Relaxed point defects in La3Al5O12 (Ia-3d)

Each is one defect in a periodic cell, named by the atoms that it adds and removes. Nearby atoms may have rearranged, and its site needn't be the most stable one. Unless it was free, the lattice is the bulk crystal's, which may come from another functional.

One O vacancy (Al20La12O47, charge +2), loosely relaxed in r2SCAN:
79
Lattice="6.2002 6.2002 -6.2002 6.2002 6.2002 6.2002 6.2002 -6.2002 -6.2002" pbc="T T T"
O 11.955 0.572 -10.611
Al 10.813 0.028 -9.378
Al 9.294 -3.044 -9.294
O 13.686 2.543 -8.884
O 9.718 1.314 -8.735
Al 12.418 3.093 -7.753
O 8.679 3.925 -7.555
O 8.041 -0.378 -6.774
O 6.729 -4.4 -6.618
O 11.872 1.81 -6.567
O 12.971 4.386 -6.646
Al 12.301 -0.038 -6.489
Al 9.3 -1.51 -6.217
La 9.257 1.616 -6.233
La 15.491 4.65 -6.195
Al 9.368 4.743 -6.105
O 6.761 1.83 -5.77
O 10.593 -0.337 -5.687
O 8.031 5.828 -5.657
O 14.22 6.629 -5.659
O 8.756 -2.621 -4.927
O 14.897 2.62 -4.852
O 9.861 3.53 -4.935
La 6.214 -3.085 -4.668
Al 6.192 3.108 -4.646
La 12.378 3.262 -4.646
O 6.655 -0.55 -4.406
O 11.98 5.651 -4.366
O 8.915 1.272 -3.69
O 15.882 4.955 -3.689
O 9.733 7.485 -3.641
O 4.894 2.557 -3.516
O 7.482 3.645 -3.536
O 13.673 8.786 -3.49
La 4.687 0.056 -3.18
La 7.759 6.195 -3.172
Al 9.28 -3.09 -3.105
Al 7.775 0.011 -3.126
La 10.862 -0.033 -3.121
Al 9.299 3.082 -3.101
Al 10.844 6.202 -3.088
La 13.938 6.241 -3.11
O 4.928 -2.587 -2.668
O 11.155 2.501 -2.722
O 13.693 3.616 -2.666
O 8.921 -1.243 -2.553
O 9.723 4.914 -2.568
O 2.671 0.989 -2.318
O 6.646 0.578 -1.857
O 5.741 5.622 -1.947
O 11.971 6.749 -1.819
La 6.219 3.081 -1.559
Al 12.408 3.06 -1.553
La 12.255 9.223 -1.527
O 8.748 2.679 -1.302
O 3.658 3.558 -1.293
O 9.798 8.861 -1.254
O 10.554 0.405 -0.603
O 4.441 -0.387 -0.498
O 11.856 4.371 -0.454
O 7.936 6.623 -0.49
Al 6.228 0.039 -0.029
Al 12.343 0.016 0.012
Al 9.295 1.536 -0.045
La 3.149 1.605 0.026
La 9.3 4.652 -0.01
Al 12.409 6.181 -0.016
Al 9.244 7.739 0.034
O 5.7 1.867 0.43
O 11.825 10.575 0.444
O 6.672 4.498 0.462
O 10.566 6.63 0.527
O 9.867 2.639 1.23
Al 6.206 3.15 1.565
O 8.95 4.844 2.474
O 4.899 3.668 2.671
Al 9.356 3.068 2.99
Al 8.154 5.545 3.885
O 6.506 5.557 4.397

One O vacancy (Al20La12O47, charge +1, atomic moments summing to 0.4 μB), loosely relaxed in r2SCAN:
79
Lattice="6.2002 6.2002 -6.2002 6.2002 6.2002 6.2002 6.2002 -6.2002 -6.2002" pbc="T T T"
O 11.957 0.572 -10.585
Al 9.313 -3.027 -9.299
Al 10.825 0.036 -9.328
O 13.684 2.559 -8.897
O 9.707 1.324 -8.74
Al 12.41 3.124 -7.778
O 8.681 3.928 -7.58
O 8.021 -0.388 -6.794
O 11.818 1.846 -6.669
O 6.726 -4.399 -6.625
O 12.979 4.38 -6.64
Al 12.314 0.012 -6.351
Al 9.273 -1.527 -6.231
La 9.277 1.596 -6.235
La 15.49 4.661 -6.218
Al 18.544 6.211 -6.172
Al 9.36 4.73 -6.114
O 6.764 1.835 -5.774
O 10.538 -0.372 -5.699
O 14.218 6.633 -5.655
O 8.028 5.819 -5.64
O 8.739 -2.64 -4.942
O 14.943 2.643 -4.86
O 9.854 3.517 -4.941
La 6.214 -3.086 -4.679
La 12.421 3.12 -4.667
Al 6.196 3.108 -4.641
O 6.663 -0.543 -4.409
O 11.976 5.634 -4.364
O 8.913 1.282 -3.683
O 15.902 4.962 -3.667
O 9.728 7.484 -3.642
O 4.903 2.555 -3.511
O 7.476 3.651 -3.526
O 13.671 8.781 -3.492
La 10.906 -0.006 -3.155
La 4.698 0.05 -3.165
Al 9.281 -3.08 -3.115
Al 7.788 0.01 -3.124
Al 9.303 3.09 -3.101
La 7.745 6.215 -3.125
Al 10.84 6.192 -3.099
La 13.927 6.22 -3.121
O 4.93 -2.55 -2.701
O 11.136 2.542 -2.701
O 13.708 3.605 -2.67
O 8.912 -1.259 -2.564
O 9.705 4.923 -2.564
O 2.689 0.984 -2.314
O 6.65 0.566 -1.852
O 5.747 5.649 -1.875
O 11.962 6.75 -1.826
Al 12.408 3.071 -1.562
La 6.212 3.097 -1.548
La 12.266 9.229 -1.531
O 8.736 2.685 -1.293
O 3.65 3.539 -1.296
O 9.811 8.866 -1.26
O 10.557 0.417 -0.576
O 4.439 -0.4 -0.5
O 11.857 4.374 -0.452
O 7.963 6.644 -0.508
Al 6.22 0.013 -0.012
Al 9.292 1.544 -0.04
La 3.145 1.586 0.029
La 9.288 4.66 -0.009
Al 12.408 6.186 -0.019
Al 9.267 7.745 0.032
O 5.688 1.848 0.431
O 6.695 4.452 0.446
O 10.578 6.63 0.534
O 11.819 10.572 0.453
O 9.864 2.647 1.231
Al 6.204 3.133 1.56
O 8.949 4.847 2.455
O 4.902 3.657 2.663
Al 9.349 3.076 2.994
Al 8.121 5.576 3.827
O 6.501 5.545 4.427

One La vacancy (Al20La11O48, charge -3), loosely relaxed in r2SCAN:
79
Lattice="6.2002 6.2002 -6.2002 6.2002 6.2002 6.2002 6.2002 -6.2002 -6.2002" pbc="T T T"
O 11.943 0.571 -10.654
Al 10.977 -0.001 -9.304
O 9.754 1.27 -8.788
O 13.68 2.724 -8.838
Al 12.404 3.137 -7.734
O 8.752 3.478 -7.505
O 8.033 -0.437 -6.776
O 6.771 -4.393 -6.655
O 11.83 1.861 -6.616
O 12.952 4.4 -6.583
Al 9.302 -1.57 -6.204
La 9.318 1.526 -6.214
Al 9.3 4.628 -6.242
La 15.519 4.669 -6.194
Al 6.24 6.174 -6.157
O 6.751 1.799 -5.827
O 8.023 5.733 -5.829
O 10.565 -0.434 -5.635
O 14.233 6.635 -5.633
O 9.874 3.509 -4.967
O 8.732 -2.65 -4.913
O 14.953 2.72 -4.904
Al 6.204 3.061 -4.676
La 6.211 -3.247 -4.597
La 12.386 3.111 -4.634
O 6.635 -0.536 -4.378
O 12.796 0.588 -4.351
O 11.947 5.684 -4.375
O 8.907 1.247 -3.692
O 9.76 7.55 -3.679
O 7.48 3.474 -3.571
O 15.955 4.928 -3.621
O 4.91 2.535 -3.546
O 13.669 8.728 -3.539
La 4.652 -0.001 -3.105
Al 7.764 -0.002 -3.105
La 10.849 -0.002 -3.104
Al 3.105 3.098 -3.078
Al 9.264 3.145 -3.13
Al 10.725 6.199 -3.104
La 13.951 6.196 -3.104
Al 9.264 9.253 -3.08
O 4.909 -2.537 -2.662
O 11.139 2.531 -2.672
O 13.67 3.669 -2.669
O 2.668 1.273 -2.569
O 8.907 -1.249 -2.516
O 9.76 4.848 -2.532
O 6.636 0.533 -1.83
O 5.741 5.626 -1.752
O 11.948 6.715 -1.834
La 6.21 3.246 -1.612
La 12.383 9.289 -1.574
Al 12.401 3.098 -1.536
O 8.732 2.649 -1.296
O 3.629 3.479 -1.259
O 9.871 8.886 -1.244
O 4.393 -0.442 -0.569
O 10.566 0.431 -0.572
O 11.874 4.353 -0.385
O 8.022 6.665 -0.378
La 9.294 4.709 -0.151
Al 6.238 6.225 -0.05
Al 6.198 0.025 -0.006
Al 9.303 1.567 -0.005
Al 12.398 6.173 -0.003
Al 9.3 7.769 0.033
La 3.092 1.493 0.143
O 5.673 1.845 0.375
O 6.771 4.391 0.447
O 11.831 10.538 0.407
O 10.594 6.641 0.561
O 9.829 2.719 1.25
Al 6.2 3.1 1.528
O 8.867 4.925 2.561
O 4.938 3.667 2.664
Al 9.305 3.101 3.07
Al 7.739 6.2 3.096
O 6.596 5.612 4.344

One La vacancy (Al20La11O48, charge -2, atomic moments summing to 0.9 μB), relaxed in r2SCAN:
79
Lattice="6.2002 6.2002 -6.2002 6.2002 6.2002 6.2002 6.2002 -6.2002 -6.2002" pbc="T T T"
O 11.948 0.566 -10.647
Al 10.96 -0.001 -9.304
Al 15.46 3.069 -9.277
O 9.759 1.269 -8.786
O 13.686 2.711 -8.841
Al 12.4 3.128 -7.735
O 8.755 3.483 -7.503
O 8.031 -0.437 -6.772
O 6.763 -4.388 -6.653
O 11.829 1.854 -6.615
O 12.949 4.396 -6.591
Al 9.303 -1.568 -6.206
La 9.313 1.529 -6.22
Al 9.304 4.628 -6.236
La 15.513 4.67 -6.19
Al 6.233 6.175 -6.17
O 6.748 1.801 -5.819
O 8.014 5.735 -5.825
O 10.577 -0.437 -5.65
O 14.232 6.635 -5.637
O 9.873 3.511 -4.959
O 8.738 -2.658 -4.917
O 14.956 2.716 -4.907
Al 6.2 3.07 -4.675
La 6.219 -3.217 -4.604
La 12.391 3.115 -4.637
O 6.634 -0.544 -4.378
O 12.797 0.585 -4.352
O 11.95 5.68 -4.375
O 8.906 1.247 -3.688
O 9.761 7.54 -3.67
O 7.487 3.487 -3.569
O 15.958 4.929 -3.623
O 4.915 2.537 -3.541
O 13.671 8.73 -3.539
La 4.653 -0.002 -3.103
Al 7.76 -0.001 -3.104
La 10.852 -0.001 -3.104
Al 3.107 3.099 -3.083
Al 9.261 3.129 -3.133
Al 10.757 6.2 -3.105
La 13.957 6.201 -3.103
O 4.914 -2.539 -2.667
O 11.122 2.557 -2.669
O 13.672 3.668 -2.67
O 2.669 1.273 -2.561
O 8.906 -1.249 -2.522
O 9.761 4.859 -2.543
O 6.635 0.542 -1.83
O 5.745 5.631 -1.759
O 11.949 6.718 -1.834
La 6.222 3.216 -1.603
La 12.39 9.282 -1.572
Al 12.401 3.105 -1.538
O 8.739 2.657 -1.292
O 3.638 3.486 -1.263
O 9.869 8.885 -1.252
O 4.389 -0.438 -0.566
O 10.577 0.435 -0.557
O 11.861 4.36 -0.392
O 8.014 6.662 -0.384
La 9.279 4.698 -0.11
Al 6.197 0.021 -0.007
Al 9.303 1.566 -0.003
Al 6.234 6.223 -0.036
Al 12.397 6.177 -0.001
Al 9.303 7.77 0.027
La 3.08 1.5 0.101
O 5.661 1.838 0.382
O 6.764 4.385 0.445
O 11.83 10.545 0.406
O 10.589 6.637 0.558
O 9.838 2.711 1.256
Al 6.201 3.092 1.529
O 8.869 4.925 2.553
O 4.921 3.64 2.66
Al 9.307 3.1 3.075
Al 7.745 6.199 3.096
O 6.597 5.614 4.345

One Al vacancy (Al19La12O48, charge -3), loosely relaxed in r2SCAN:
79
Lattice="6.2002 6.2002 -6.2002 6.2002 6.2002 6.2002 6.2002 -6.2002 -6.2002" pbc="T T T"
O 11.99 0.533 -10.581
Al 9.287 -3.09 -9.288
Al 10.851 0 -9.301
O 13.633 2.587 -8.882
O 9.711 1.28 -8.767
Al 12.371 3.088 -7.774
O 8.749 3.523 -7.479
O 13.008 4.357 -6.75
O 8.069 -0.419 -6.713
O 6.752 -4.378 -6.624
O 11.824 1.839 -6.627
Al 9.331 -1.528 -6.213
Al 6.254 0.045 -6.17
La 9.281 1.554 -6.228
Al 9.302 4.647 -6.201
La 15.479 4.646 -6.17
Al 6.214 6.187 -6.19
Al 12.455 6.155 -6.235
O 10.604 -0.406 -5.652
O 6.808 1.844 -5.654
O 8.023 5.76 -5.678
O 14.268 6.62 -5.689
O 8.694 -2.552 -4.945
O 14.95 2.676 -4.923
O 9.816 3.522 -4.911
La 6.221 -3.13 -4.654
La 12.347 3.183 -4.658
Al 6.171 3.111 -4.629
O 12.234 5.44 -4.576
O 6.615 -0.555 -4.36
O 12.826 0.536 -4.375
O 9.466 7.673 -3.863
O 8.886 1.258 -3.656
O 15.912 4.919 -3.633
O 4.898 2.55 -3.506
O 7.433 3.611 -3.52
O 13.678 8.777 -3.54
Al 9.247 -3.068 -3.147
La 4.634 -0.002 -3.101
Al 7.751 -0.001 -3.101
La 10.866 0 -3.099
Al 9.247 3.068 -3.055
La 7.947 6.199 -3.102
La 13.755 6.196 -3.103
O 4.898 -2.552 -2.695
O 11.113 2.527 -2.651
O 13.678 3.623 -2.66
O 2.675 1.274 -2.564
O 8.886 -1.259 -2.546
O 9.465 4.725 -2.336
O 6.615 0.554 -1.844
O 5.789 5.667 -1.821
O 12.237 6.963 -1.628
La 6.222 3.129 -1.547
Al 12.4 3.099 -1.549
La 12.342 9.221 -1.542
O 8.694 2.551 -1.257
O 3.677 3.526 -1.262
O 9.814 8.877 -1.291
O 4.388 -0.451 -0.573
O 10.604 0.405 -0.549
O 8.023 6.64 -0.524
O 11.887 4.389 -0.423
La 9.359 4.641 -0.081
Al 9.331 1.527 0.011
Al 6.214 6.214 -0.011
Al 9.302 7.752 0
La 3.158 1.557 0.081
O 5.687 1.811 0.421
O 6.753 4.378 0.422
O 11.824 10.561 0.425
O 10.588 6.649 0.572
O 9.877 2.673 1.261
Al 6.2 3.101 1.547
O 4.913 3.671 2.649
O 8.875 4.925 2.562
Al 9.287 3.089 3.086
Al 7.75 6.2 3.1
O 6.627 5.663 4.375

One Al vacancy (Al19La12O48, charge -2, atomic moments summing to 0.9 μB), loosely relaxed in r2SCAN:
79
Lattice="6.2002 6.2002 -6.2002 6.2002 6.2002 6.2002 6.2002 -6.2002 -6.2002" pbc="T T T"
O 11.993 0.535 -10.576
Al 10.85 0 -9.302
O 13.638 2.588 -8.872
O 9.698 1.272 -8.768
Al 12.368 3.086 -7.768
O 8.752 3.525 -7.473
O 8.064 -0.427 -6.719
O 12.993 4.359 -6.729
O 6.751 -4.374 -6.627
O 11.822 1.831 -6.626
Al 9.331 -1.534 -6.214
Al 6.257 0.025 -6.159
La 9.279 1.542 -6.224
Al 9.305 4.653 -6.196
La 15.486 4.65 -6.179
Al 6.213 6.194 -6.19
O 10.605 -0.412 -5.657
O 6.792 1.839 -5.676
O 8.026 5.767 -5.673
O 14.265 6.631 -5.688
O 8.701 -2.562 -4.939
O 14.951 2.675 -4.927
O 9.828 3.526 -4.91
La 12.368 3.139 -4.659
La 6.223 -3.128 -4.649
Al 6.167 3.112 -4.636
O 12.234 5.457 -4.565
O 6.614 -0.561 -4.357
O 12.829 0.539 -4.379
O 9.471 7.668 -3.845
O 8.884 1.253 -3.665
O 15.899 4.927 -3.633
O 4.895 2.555 -3.515
O 7.439 3.609 -3.532
O 13.673 8.769 -3.531
Al 9.246 -3.06 -3.133
La 4.635 0.002 -3.101
Al 7.75 -0.002 -3.102
La 10.869 -0.001 -3.102
Al 9.248 3.053 -3.075
Al 15.487 3.108 -3.09
La 7.929 6.203 -3.105
La 13.774 6.198 -3.101
O 4.894 -2.556 -2.688
O 11.114 2.528 -2.663
O 13.675 3.632 -2.669
O 2.674 1.275 -2.56
O 8.885 -1.257 -2.54
O 9.469 4.717 -2.342
O 6.618 0.561 -1.844
O 5.796 5.667 -1.827
La 6.218 3.128 -1.562
Al 12.396 3.102 -1.554
O 12.23 6.946 -1.634
La 12.36 9.264 -1.535
O 8.704 2.566 -1.264
O 3.676 3.525 -1.268
O 9.826 8.876 -1.293
O 4.393 -0.442 -0.563
O 10.604 0.411 -0.548
O 8.028 6.633 -0.529
O 11.878 4.391 -0.428
Al 6.258 -0.028 -0.042
Al 9.336 1.536 0.012
La 9.346 4.64 -0.039
Al 6.214 6.207 -0.011
Al 9.306 7.75 -0.006
La 3.139 1.565 0.06
O 5.68 1.809 0.423
O 6.752 4.372 0.422
O 11.824 10.57 0.424
O 10.593 6.643 0.562
O 9.876 2.676 1.269
Al 6.197 3.097 1.55
O 8.872 4.924 2.564
O 4.914 3.665 2.659
Al 9.286 3.092 3.09
Al 7.749 6.202 3.101
O 6.628 5.659 4.377

One interstitial La atom (Al20La13O48, charge +3), loosely relaxed in r2SCAN:
81
Lattice="6.2002 6.2002 -6.2002 6.2002 6.2002 6.2002 6.2002 -6.2002 -6.2002" pbc="T T T"
O 12.037 0.967 -10.151
La 11.046 -1.11 -9.733
O 11.202 3.405 -8.883
O 13.792 2.647 -8.833
O 9.641 1.28 -8.646
Al 11.365 1.414 -8.505
O 12.022 -0.266 -7.884
Al 12.59 3.364 -7.766
O 8.725 3.54 -7.5
O 8.001 -0.47 -6.788
O 11.855 1.99 -6.839
O 6.715 -4.43 -6.644
O 12.991 4.504 -6.573
La 15.357 4.593 -6.371
Al 9.339 -1.538 -6.301
Al 9.291 4.66 -6.233
Al 12.379 6.228 -6.154
La 9.202 1.549 -6.148
O 6.799 1.749 -5.852
O 10.585 -0.396 -5.669
O 5.753 4.379 -5.674
O 8.012 5.818 -5.686
O 14.193 6.68 -5.681
O 8.827 -2.689 -5.015
O 14.822 2.47 -5.004
O 9.817 3.537 -4.937
La 6.34 -3.023 -4.721
Al 6.357 2.95 -4.693
La 12.331 3.13 -4.668
O 6.611 -0.562 -4.404
O 12.806 0.518 -4.422
O 11.965 5.634 -4.394
O 15.236 4.619 -4
O 8.8 1.306 -3.684
O 9.77 7.477 -3.692
O 4.993 2.564 -3.599
O 7.468 3.698 -3.507
O 13.63 8.748 -3.526
La 4.635 0.025 -3.171
La 10.815 -0.003 -3.167
Al 15.161 2.922 -3.193
Al 7.732 0.003 -3.149
Al 9.313 3.1 -3.11
Al 10.872 6.179 -3.119
La 13.906 6.237 -3.106
La 7.891 6.263 -3.066
O 11.045 2.45 -2.718
O 13.51 3.485 -2.661
O 8.863 -1.261 -2.618
O 2.634 1.209 -2.561
O 9.766 4.896 -2.559
O 6.604 0.52 -1.859
O 11.957 6.742 -1.837
Al 12.267 3.006 -1.557
La 12.357 9.28 -1.566
La 6.384 2.878 -1.515
O 3.672 3.624 -1.491
O 8.803 2.617 -1.277
O 9.909 8.836 -1.303
O 4.38 -0.436 -0.595
O 8.066 6.542 -0.578
O 11.804 4.336 -0.468
O 10.633 0.327 -0.384
La 3.115 1.554 -0.084
Al 12.389 6.146 -0.066
Al 9.333 7.678 -0.051
La 9.351 4.601 -0.009
Al 9.345 1.515 0.057
Al 6.287 6.088 0.075
O 5.596 1.807 0.429
O 6.761 4.301 0.389
O 10.616 6.589 0.539
O 9.837 2.662 1.319
Al 6.167 3.084 1.543
O 8.897 4.899 2.523
O 4.918 3.675 2.656
Al 3.166 3.098 3.034
Al 7.732 6.142 3.032
Al 9.197 3.112 3.069
O 6.601 5.59 4.29
Al 6.302 6.178 5.988

O in place of one La atom (Al20La11O49, charge -1), loosely relaxed in r2SCAN:
80
Lattice="6.2002 6.2002 -6.2002 6.2002 6.2002 6.2002 6.2002 -6.2002 -6.2002" pbc="T T T"
O 11.97 0.58 -10.666
Al 11.031 -0.001 -9.304
O 13.658 2.701 -8.858
O 9.797 1.265 -8.777
Al 12.382 3.129 -7.745
O 8.756 3.473 -7.509
O 6.73 -4.374 -6.709
O 8.035 -0.45 -6.747
O 11.81 1.855 -6.618
O 12.952 4.393 -6.604
Al 9.3 -1.585 -6.175
Al 6.206 -0.02 -6.176
Al 12.413 0.021 -6.238
La 9.322 1.524 -6.235
Al 9.283 4.625 -6.237
La 15.529 4.679 -6.178
Al 6.214 6.177 -6.17
O 8.001 5.747 -5.884
O 6.751 1.805 -5.801
O 14.235 6.65 -5.661
O 10.561 -0.447 -5.604
O 8.746 -2.725 -4.901
O 14.958 2.726 -4.898
O 9.819 3.521 -4.932
Al 6.185 3.069 -4.658
La 12.408 3.104 -4.657
La 6.185 -3.245 -4.625
O 6.629 -0.557 -4.375
O 12.022 5.656 -4.38
O 12.769 0.617 -4.324
O 8.889 1.23 -3.686
O 15.999 4.932 -3.629
O 9.598 7.262 -3.6
O 4.903 2.529 -3.525
O 7.461 3.495 -3.547
O 13.668 8.719 -3.527
Al 9.181 3.006 -3.18
La 4.654 0.001 -3.099
Al 7.738 -0.003 -3.103
La 10.851 -0.009 -3.1
Al 3.111 3.107 -3.093
O 8.652 6.211 -3.098
Al 10.991 6.205 -3.103
La 14.063 6.199 -3.104
Al 9.181 -3.018 -3.025
O 4.901 -2.53 -2.68
O 11.042 2.724 -2.689
O 13.669 3.679 -2.679
O 2.656 1.269 -2.554
O 9.594 5.158 -2.605
O 8.889 -1.238 -2.523
O 6.63 0.555 -1.831
O 12.025 6.749 -1.826
O 5.769 5.616 -1.742
Al 12.371 3.149 -1.556
La 6.186 3.244 -1.581
La 12.407 9.301 -1.549
O 8.744 2.722 -1.307
O 3.62 3.499 -1.269
O 9.819 8.873 -1.272
O 4.386 -0.45 -0.551
O 10.563 0.448 -0.604
O 11.811 4.398 -0.421
O 7.999 6.651 -0.319
Al 6.206 0.018 -0.032
La 3.021 1.489 -0.038
Al 9.301 1.583 -0.033
La 9.219 4.705 0.03
Al 9.284 7.772 0.033
O 5.612 1.801 0.414
O 11.815 10.544 0.416
O 6.729 4.372 0.501
O 10.587 6.647 0.548
O 9.821 2.698 1.261
Al 6.174 3.05 1.549
O 8.858 4.93 2.547
O 4.842 3.468 2.681
Al 9.31 3.09 3.086
Al 7.725 6.2 3.096
O 6.572 5.582 4.319

O in place of one La atom (Al20La11O49, charge -3), loosely relaxed in r2SCAN:
80
Lattice="6.2002 6.2002 -6.2002 6.2002 6.2002 6.2002 6.2002 -6.2002 -6.2002" pbc="T T T"
O 11.861 0.684 -10.762
Al 10.991 -0.008 -9.408
O 9.769 1.281 -8.84
O 13.68 2.708 -8.835
O 11.657 -0.435 -7.729
Al 12.411 3.136 -7.725
O 8.764 3.483 -7.501
O 8.062 -0.431 -6.769
O 6.796 -4.378 -6.674
O 11.849 1.89 -6.562
O 12.965 4.414 -6.591
Al 9.337 -1.56 -6.194
La 9.33 1.545 -6.211
Al 9.308 4.635 -6.236
La 15.519 4.665 -6.19
Al 6.252 6.196 -6.182
O 6.742 1.791 -5.844
O 8.032 5.743 -5.815
O 10.58 -0.413 -5.572
O 14.249 6.644 -5.635
O 9.905 3.52 -4.967
O 8.749 -2.643 -4.911
O 14.958 2.715 -4.896
Al 6.213 3.059 -4.676
La 6.229 -3.222 -4.608
La 12.395 3.158 -4.623
O 6.641 -0.533 -4.383
O 11.963 5.682 -4.374
O 12.821 0.597 -4.303
O 8.952 1.202 -3.706
O 9.772 7.55 -3.674
O 7.545 3.343 -3.618
O 15.959 4.922 -3.642
O 4.92 2.521 -3.546
O 13.678 8.741 -3.539
La 4.653 -0.011 -3.113
Al 7.78 -0.012 -3.114
La 10.861 -0.013 -3.07
Al 3.124 3.099 -3.073
Al 9.303 3.129 -3.139
Al 10.739 6.201 -3.107
La 13.976 6.215 -3.102
Al 9.265 9.247 -3.075
O 4.921 -2.535 -2.66
O 11.154 2.534 -2.671
O 13.693 3.682 -2.662
O 6.362 5.245 -2.655
O 8.905 -1.268 -2.512
O 2.69 1.277 -2.548
O 9.784 4.84 -2.542
O 6.652 0.536 -1.836
O 11.958 6.717 -1.838
La 6.28 3.132 -1.618
La 12.396 9.294 -1.57
Al 12.419 3.11 -1.541
O 8.762 2.633 -1.307
O 3.658 3.486 -1.253
O 9.871 8.875 -1.24
O 4.403 -0.435 -0.566
O 10.562 0.422 -0.612
O 11.886 4.365 -0.394
O 8.006 6.67 -0.361
La 9.287 4.709 -0.181
Al 6.207 0.023 0.003
Al 9.33 1.568 -0.001
Al 12.403 6.179 -0.01
Al 9.299 7.767 0.044
Al 6.275 6.255 0.123
La 3.092 1.499 0.15
O 5.68 1.83 0.402
O 6.77 4.397 0.439
O 11.843 10.554 0.425
O 10.589 6.63 0.555
O 9.83 2.758 1.229
Al 6.206 3.105 1.531
O 8.872 4.933 2.573
O 4.948 3.67 2.67
Al 9.315 3.102 3.059
Al 7.761 6.204 3.138
O 6.616 5.612 4.369

O in place of one La atom (Al20La11O49, charge -5), loosely relaxed in r2SCAN:
80
Lattice="6.2002 6.2002 -6.2002 6.2002 6.2002 6.2002 6.2002 -6.2002 -6.2002" pbc="T T T"
O 11.859 0.743 -10.735
Al 11.117 -0.157 -9.352
O 9.757 1.275 -8.801
O 13.682 2.705 -8.803
O 11.76 -0.355 -7.7
Al 12.416 3.158 -7.699
O 8.778 3.489 -7.487
O 6.801 -4.377 -6.655
O 8.047 -0.409 -6.747
O 12.973 4.436 -6.569
O 11.859 1.949 -6.512
Al 9.312 -1.553 -6.168
Al 6.209 0.025 -6.177
La 9.37 1.53 -6.193
Al 9.312 4.638 -6.22
La 15.528 4.677 -6.187
Al 6.234 6.201 -6.163
Al 12.467 0.086 -6.141
O 6.716 1.86 -5.816
O 8.026 5.733 -5.788
O 14.252 6.666 -5.618
O 10.529 -0.45 -5.48
O 9.926 3.528 -4.958
O 8.728 -2.668 -4.904
O 14.923 2.705 -4.91
La 6.215 -3.225 -4.579
La 12.39 3.186 -4.594
Al 6.181 3.267 -4.58
O 6.67 -0.503 -4.372
O 11.96 5.72 -4.368
O 12.834 0.616 -4.327
O 9.064 1.132 -3.685
O 15.803 4.922 -3.677
O 9.744 7.531 -3.672
O 4.837 2.411 -3.564
O 7.64 3.081 -3.588
O 13.691 8.756 -3.556
O 5.931 4.669 -3.535
Al 3.139 -3.106 -3.112
La 10.898 -0.081 -3.072
Al 7.813 0.01 -3.099
La 4.695 0.068 -3.093
Al 3.108 3.099 -3.085
Al 9.34 3.071 -3.084
Al 10.73 6.197 -3.096
La 14.001 6.241 -3.081
Al 9.265 9.233 -3.057
O 4.933 -2.526 -2.633
O 11.162 2.535 -2.644
O 13.669 3.676 -2.634
O 8.907 -1.293 -2.504
O 2.664 1.291 -2.526
O 9.769 4.837 -2.529
O 6.688 0.514 -1.818
O 11.94 6.713 -1.82
La 6.25 3.457 -1.708
La 12.415 9.259 -1.551
Al 12.415 3.11 -1.51
O 8.798 2.662 -1.258
O 3.625 3.523 -1.252
O 9.872 8.868 -1.239
O 4.4 -0.427 -0.556
O 10.562 0.451 -0.6
O 11.891 4.371 -0.367
O 8.039 6.668 -0.369
La 9.312 4.708 -0.122
Al 6.227 0.072 -0.011
Al 9.336 1.58 0.025
Al 9.315 7.771 0.048
La 3.11 1.511 0.12
O 11.778 10.579 0.224
O 5.67 1.863 0.36
O 6.796 4.432 0.494
O 10.598 6.63 0.562
O 9.843 2.758 1.265
Al 6.214 3.101 1.509
O 8.914 4.95 2.575
O 4.945 3.619 2.668
Al 7.781 6.214 3.108
O 6.669 5.629 4.35

O in place of one La atom (Al20La11O49, charge -2, atomic moments summing to 0.9 μB), loosely relaxed in r2SCAN:
80
Lattice="6.2002 6.2002 -6.2002 6.2002 6.2002 6.2002 6.2002 -6.2002 -6.2002" pbc="T T T"
O 11.937 0.582 -10.668
Al 10.978 0.012 -9.317
Al 15.445 3.077 -9.292
O 9.749 1.274 -8.783
O 13.671 2.721 -8.845
Al 12.393 3.141 -7.746
O 8.753 3.495 -7.505
O 8.016 -0.43 -6.791
O 6.749 -4.379 -6.683
O 11.813 1.869 -6.622
O 12.945 4.405 -6.593
Al 12.395 0.034 -6.253
Al 9.293 -1.556 -6.218
La 9.309 1.537 -6.234
Al 9.295 4.639 -6.228
La 15.516 4.671 -6.202
Al 6.238 6.182 -6.161
O 6.732 1.791 -5.842
O 8.019 5.746 -5.821
O 10.563 -0.423 -5.646
O 14.231 6.639 -5.65
O 8.721 -2.632 -4.931
O 14.96 2.727 -4.908
O 9.855 3.514 -4.941
Al 6.187 3.052 -4.693
La 6.221 -3.25 -4.611
La 12.393 3.115 -4.649
O 6.619 -0.548 -4.388
O 12.794 0.606 -4.351
O 11.937 5.699 -4.386
O 8.905 1.207 -3.699
O 9.75 7.601 -3.721
O 7.492 3.426 -3.604
O 15.957 4.94 -3.632
O 4.912 2.544 -3.542
O 13.666 8.732 -3.545
Al 9.225 2.982 -3.163
Al 10.795 6.354 -3.178
La 4.66 0.018 -3.081
Al 7.754 -0.035 -3.116
La 10.858 -0.027 -3.119
Al 3.109 3.109 -3.085
La 13.964 6.19 -3.117
O 4.902 -2.533 -2.679
O 11.079 2.634 -2.687
O 13.658 3.672 -2.677
O 2.671 1.281 -2.568
O 9.649 4.968 -2.626
O 8.906 -1.264 -2.528
O 8.354 5.49 -2.309
O 11.93 6.729 -1.852
O 6.649 0.537 -1.842
O 5.73 5.652 -1.756
La 6.231 3.296 -1.619
La 12.394 9.31 -1.575
Al 12.378 3.122 -1.545
O 8.756 2.687 -1.306
O 3.632 3.504 -1.276
O 9.873 8.887 -1.26
O 4.391 -0.436 -0.568
O 10.563 0.435 -0.6
O 11.815 4.374 -0.41
O 8 6.699 -0.344
Al 6.201 0.041 -0.03
Al 9.302 1.564 -0.027
La 9.238 4.69 0.018
Al 12.381 6.173 -0.01
Al 9.318 7.791 0.028
La 3.075 1.512 0.095
O 5.674 1.858 0.357
O 11.829 10.545 0.403
O 6.761 4.41 0.457
O 10.574 6.633 0.555
O 9.818 2.695 1.257
Al 6.193 3.103 1.52
O 8.862 4.93 2.542
O 4.939 3.682 2.659
Al 9.307 3.093 3.083
Al 7.742 6.215 3.096
O 6.602 5.617 4.336
